Relaxed structures: P63/mmc CuS(0001) on P-6m2 ZrTe(11-20)

2 cells of CuS(0001) on 1 of ZrTe(11-20), with [11-20] along [0001]; the film is strained by +3.2% and +0.8% in the plane and −0.8% along its normal. The learned potential PET-MAD placed the film on the substrate, for up to three pairs of terminations. DFT then relaxed up to 6 Å on each side of the interface, with the rest of the substrate held and the rest of the film rigid, and the same atoms of each slab alone.

The interface (12 Cu, 12 S, 7 Te and 7 Zr atoms), relaxed in r2SCAN+rVV10:
38
Lattice="3.8735 0 0 0 6.5565 0 0 0 40.96" pbc="T T F"
Te 1.936 4.064 6.536
Zr 3.869 6.012 7.433
Te 1.936 1.07 8.792
Zr 0.001 3.297 8.755
Te 1.937 4.335 10.68
Zr 0 6.511 10.697
Te 1.937 1.093 12.585
Zr 0 3.278 12.585
Te 1.937 4.374 14.466
Zr 0.002 6.547 14.472
Zr 3.872 3.287 16.331
Te 1.944 1.053 16.426
Te 1.929 4.233 18.308
Zr 3.869 6.495 18.435
S 2.012 0.717 19.97
Cu 1.93 2.905 20.537
Cu 2.913 5.774 21.332
S 3.859 3.732 21.389
S 2.174 6.396 23.367
S 0.096 3.205 23.461
Cu 0.236 0.934 23.818
Cu 2.006 4.257 24.141
S 0.266 1.054 26.422
Cu 2.202 2.122 26.421
S 2.203 4.332 26.422
Cu 0.265 5.401 26.421
Cu 0.266 1.046 28.737
Cu 2.203 4.324 28.737
S 0.266 3.249 29.401
S 2.203 6.527 29.401
S 0.263 3.247 31.504
S 2.2 6.526 31.504
Cu 2.201 2.177 32.216
Cu 0.265 5.455 32.216
Cu 0.255 1.109 34.476
S 2.192 2.178 34.484
Cu 2.192 4.387 34.476
S 0.255 5.456 34.484

The slab of P-6m2 ZrTe(11-20) alone (7 Te and 7 Zr atoms), relaxed in r2SCAN+rVV10:
14
Lattice="3.8735 0 0 0 6.5565 0 0 0 25.6" pbc="T T F"
Te 1.936 4.064 6.755
Zr 3.869 6.012 7.652
Te 1.936 1.07 9.011
Zr 0.001 3.297 8.974
Te 1.937 4.335 10.899
Zr 0 6.511 10.917
Te 1.937 1.093 12.804
Zr 0 3.278 12.804
Te 1.936 4.35 14.689
Zr 0 6.541 14.706
Te 1.936 1.119 16.595
Zr 3.873 3.308 16.609
Zr 3.873 6.089 17.955
Te 1.936 4.125 18.806

The strained slab of P63/mmc CuS(0001) alone (12 Cu and 12 S atoms), relaxed in r2SCAN+rVV10:
24
Lattice="3.8735 0 0 0 6.5565 0 0 0 26.88" pbc="T T F"
Cu 2.266 2.258 6.736
Cu 0.33 5.537 6.735
S 2.267 0.036 6.9
S 0.329 3.315 6.9
S 2.264 0.061 9.074
S 0.326 3.339 9.073
Cu 0.327 1.124 9.764
Cu 2.26 4.402 9.764
S 0.354 1.086 12.056
Cu 2.29 2.154 12.055
S 2.291 4.364 12.056
Cu 0.354 5.433 12.055
Cu 0.354 1.078 14.37
Cu 2.291 4.356 14.37
S 2.291 0.003 15.034
S 0.354 3.281 15.034
S 2.288 0.001 17.137
S 0.351 3.279 17.137
Cu 2.29 2.208 17.85
Cu 0.353 5.487 17.85
Cu 0.343 1.141 20.11
S 2.28 2.209 20.118
Cu 2.28 4.419 20.11
S 0.343 5.488 20.118

The interface (12 Cu, 12 S, 7 Te and 7 Zr atoms), relaxed in r2SCAN+rVV10:
38
Lattice="3.8735 0 0 0 6.5565 0 0 0 40.32" pbc="T T F"
Te 1.936 4.064 6.524
Zr 3.869 6.012 7.421
Zr 0.001 3.297 8.743
Te 1.936 1.07 8.78
Te 1.937 4.335 10.668
Zr 0 6.511 10.686
Te 1.937 1.093 12.573
Zr 0 3.278 12.573
Te 1.936 4.387 14.435
Zr 3.873 0.024 14.496
Zr 3.873 3.254 16.303
Te 1.935 1.022 16.523
Te 1.936 4.31 18.089
Zr 3.871 0.01 18.709
Cu 3.866 2.713 19.412
S 1.908 1.299 20.197
S 0.023 4.7 20.648
Cu 1.963 5.789 21.03
Cu 1.802 1.352 22.673
Cu 3.682 4.666 22.904
S 3.732 0.329 23.427
S 1.764 3.559 23.444
S 3.73 0.303 25.55
S 1.793 3.581 25.55
Cu 3.728 2.507 26.216
Cu 1.792 5.785 26.216
Cu 1.791 1.43 28.532
S 3.728 2.499 28.531
Cu 3.728 4.708 28.532
S 1.791 5.777 28.531
Cu 3.702 2.491 30.833
Cu 1.765 5.769 30.833
S 3.705 0.283 31.492
S 1.769 3.562 31.492
S 3.698 0.249 33.676
S 1.761 3.528 33.676
Cu 1.762 1.317 33.827
Cu 3.698 4.596 33.827

The strained slab of P63/mmc CuS(0001) alone (12 Cu and 12 S atoms), relaxed in r2SCAN+rVV10:
24
Lattice="3.8735 0 0 0 6.5565 0 0 0 26.88" pbc="T T F"
S 1.78 1.381 6.737
S 3.718 4.659 6.737
Cu 3.717 2.456 6.769
Cu 1.781 5.735 6.77
Cu 1.782 1.401 9.014
Cu 3.717 4.679 9.014
S 3.717 0.331 9.744
S 1.781 3.609 9.744
S 3.718 0.337 11.844
S 1.781 3.615 11.844
Cu 3.716 2.541 12.51
Cu 1.779 5.819 12.51
Cu 1.779 1.464 14.825
S 3.716 2.533 14.825
Cu 3.715 4.742 14.825
S 1.779 5.811 14.825
Cu 3.69 2.525 17.127
Cu 1.753 5.803 17.127
S 3.693 0.317 17.786
S 1.756 3.595 17.786
S 3.686 0.283 19.97
S 1.749 3.562 19.97
Cu 1.75 1.351 20.121
Cu 3.686 4.629 20.121
